Relaxed structures: Fm-3m Pt(111) on Cmcm SrSn(010)

13 cells of Pt(111) on 4 of SrSn(010), with [13-4] along [100]; the film is strained by +3.6% and +1.1% in the plane and −2.8% along its normal. The learned potential PET-MAD placed the film on the substrate, for up to three pairs of terminations. DFT then relaxed up to 6 Å on each side of the interface, with the rest of the substrate held and the rest of the film rigid, and the same atoms of each slab alone.

The interface (Pt78Sn16Sr16), relaxed in r2SCAN+rVV10:
110
Lattice="0 10.1416 0 -8.9991 -5.0708 0 0 0 35.84" pbc="T T F"
Sr -7.873 -2.531 6.731
Sr -7.873 2.539 6.731
Sr -3.373 2.539 6.731
Sr -3.373 7.61 6.731
Sn -5.625 0.001 7.242
Sn -1.125 0.001 7.242
Sn -5.625 5.072 7.242
Sn -1.125 5.072 7.242
Sn -7.873 0.001 9.198
Sn -3.374 0.001 9.198
Sn -7.873 5.072 9.198
Sn -3.374 5.072 9.198
Sr -5.625 -2.534 9.906
Sr -5.625 2.537 9.906
Sr -1.126 2.537 9.906
Sr -1.126 7.607 9.906
Sr -7.871 -0.018 12.639
Sr -3.399 0.011 12.638
Sr -7.891 5.082 12.597
Sr -3.383 5.072 12.586
Sn -5.71 -2.568 13.307
Sn -5.556 2.568 13.348
Sn -1.126 7.611 13.27
Sn -1.149 2.534 13.427
Sn -3.431 7.716 15.22
Sn -7.846 2.413 15.254
Sr -1.11 -0.09 15.695
Sr -5.652 -0.025 15.706
Sr -5.639 5.088 15.692
Sr -1.183 5.151 15.66
Sn -7.958 -2.551 15.825
Sn -3.362 2.542 15.81
Pt -7.792 3.192 17.829
Pt -3.577 6.964 17.805
Pt -2.973 4.244 17.938
Pt -8.323 -4.233 17.967
Pt -6.278 -2.3 17.975
Pt -2.193 1.539 18.04
Pt -5.037 2.277 17.971
Pt -4.158 -0.443 18.143
Pt -7.162 0.483 18.141
Pt -0.113 3.544 18.054
Pt -0.836 6.26 18.231
Pt -1.533 8.864 18.217
Pt -5.661 5.043 18.38
Pt -7.931 -2.72 20.315
Pt -5.904 -0.728 20.293
Pt -1.035 0.416 20.29
Pt -3.798 1.137 20.326
Pt -6.576 2.005 20.304
Pt -1.731 3.122 20.281
Pt -7.381 4.676 20.326
Pt -2.534 5.809 20.269
Pt -5.18 6.73 20.325
Pt -3.111 -1.616 20.381
Pt -8.688 -0.031 20.384
Pt -4.468 3.819 20.364
Pt -0.301 7.792 20.394
Pt -4.745 -1.922 22.514
Pt -7.49 -1.172 22.521
Pt -2.636 -0.004 22.535
Pt -5.42 0.798 22.522
Pt -8.173 1.556 22.539
Pt -0.576 1.962 22.502
Pt -3.336 2.72 22.513
Pt -6.132 3.527 22.516
Pt -8.897 4.307 22.533
Pt -1.302 4.675 22.519
Pt -4.055 5.471 22.512
Pt -6.802 6.245 22.519
Pt -1.965 7.376 22.526
Pt -8.413 -4.281 24.695
Pt -6.337 -2.331 24.695
Pt -4.26 -0.38 24.695
Pt -7.029 0.4 24.695
Pt -2.183 1.57 24.695
Pt -4.952 2.35 24.695
Pt -7.721 3.13 24.695
Pt -0.107 3.52 24.695
Pt -2.875 4.3 24.695
Pt -5.644 5.08 24.695
Pt -0.799 6.251 24.695
Pt -3.568 7.031 24.695
Pt -1.491 8.981 24.695
Pt -7.939 -2.709 26.877
Pt -3.094 -1.538 26.877
Pt -5.863 -0.758 26.877
Pt -8.632 0.022 26.877
Pt -1.017 0.412 26.877
Pt -3.786 1.192 26.877
Pt -6.555 1.972 26.877
Pt -1.709 3.142 26.877
Pt -4.478 3.922 26.877
Pt -7.247 4.703 26.877
Pt -2.401 5.873 26.877
Pt -5.17 6.653 26.877
Pt -0.325 7.823 26.877
Pt -4.696 -1.915 29.099
Pt -7.465 -1.135 29.099
Pt -2.619 0.035 29.099
Pt -5.388 0.816 29.099
Pt -8.157 1.596 29.099
Pt -0.542 1.986 29.099
Pt -3.312 2.766 29.099
Pt -6.08 3.546 29.099
Pt -8.849 4.326 29.099
Pt -1.235 4.716 29.099
Pt -4.004 5.496 29.099
Pt -6.773 6.276 29.099
Pt -1.927 7.447 29.099

The strained slab of Fm-3m Pt(111) alone (Pt78), relaxed in r2SCAN+rVV10:
78
Lattice="0 10.1416 0 -8.9991 -5.0708 0 0 0 24" pbc="T T F"
Pt -8.457 -4.324 6.528
Pt -6.38 -2.374 6.529
Pt -4.304 -0.423 6.529
Pt -7.073 0.356 6.528
Pt -2.227 1.526 6.529
Pt -4.996 2.308 6.529
Pt -7.765 3.087 6.528
Pt -0.151 3.478 6.528
Pt -2.918 4.257 6.528
Pt -5.687 5.038 6.528
Pt -0.843 6.208 6.528
Pt -3.611 6.988 6.528
Pt -1.534 8.938 6.528
Pt -7.974 -2.74 8.752
Pt -3.127 -1.569 8.752
Pt -5.897 -0.789 8.752
Pt -8.666 -0.01 8.752
Pt -1.051 0.38 8.752
Pt -3.82 1.161 8.752
Pt -6.589 1.941 8.752
Pt -1.744 3.111 8.752
Pt -4.512 3.892 8.752
Pt -7.28 4.672 8.751
Pt -2.435 5.842 8.752
Pt -5.204 6.622 8.752
Pt -0.358 7.792 8.752
Pt -4.733 -1.937 10.922
Pt -7.503 -1.157 10.922
Pt -2.657 0.013 10.922
Pt -5.426 0.793 10.922
Pt -8.194 1.573 10.922
Pt -0.58 1.964 10.922
Pt -3.349 2.744 10.922
Pt -6.118 3.524 10.922
Pt -8.886 4.304 10.922
Pt -1.272 4.694 10.922
Pt -4.041 5.474 10.922
Pt -6.81 6.255 10.922
Pt -1.964 7.425 10.922
Pt -8.415 -4.264 13.092
Pt -6.339 -2.314 13.092
Pt -4.262 -0.363 13.092
Pt -7.031 0.417 13.092
Pt -2.185 1.587 13.092
Pt -4.954 2.367 13.092
Pt -7.723 3.147 13.092
Pt -0.108 3.537 13.092
Pt -2.877 4.318 13.092
Pt -5.646 5.098 13.092
Pt -0.801 6.268 13.092
Pt -3.57 7.048 13.092
Pt -1.493 8.998 13.092
Pt -7.941 -2.692 15.274
Pt -3.096 -1.521 15.274
Pt -5.865 -0.741 15.274
Pt -8.634 0.039 15.274
Pt -1.019 0.429 15.274
Pt -3.788 1.209 15.274
Pt -6.557 1.989 15.274
Pt -1.711 3.159 15.274
Pt -4.48 3.94 15.274
Pt -7.249 4.72 15.274
Pt -2.403 5.89 15.274
Pt -5.172 6.67 15.274
Pt -0.327 7.84 15.274
Pt -4.698 -1.898 17.495
Pt -7.467 -1.118 17.495
Pt -2.621 0.052 17.495
Pt -5.39 0.833 17.495
Pt -8.159 1.613 17.495
Pt -0.544 2.003 17.495
Pt -3.314 2.783 17.495
Pt -6.082 3.563 17.495
Pt -8.851 4.343 17.495
Pt -1.237 4.733 17.495
Pt -4.006 5.513 17.495
Pt -6.775 6.293 17.495
Pt -1.929 7.464 17.495
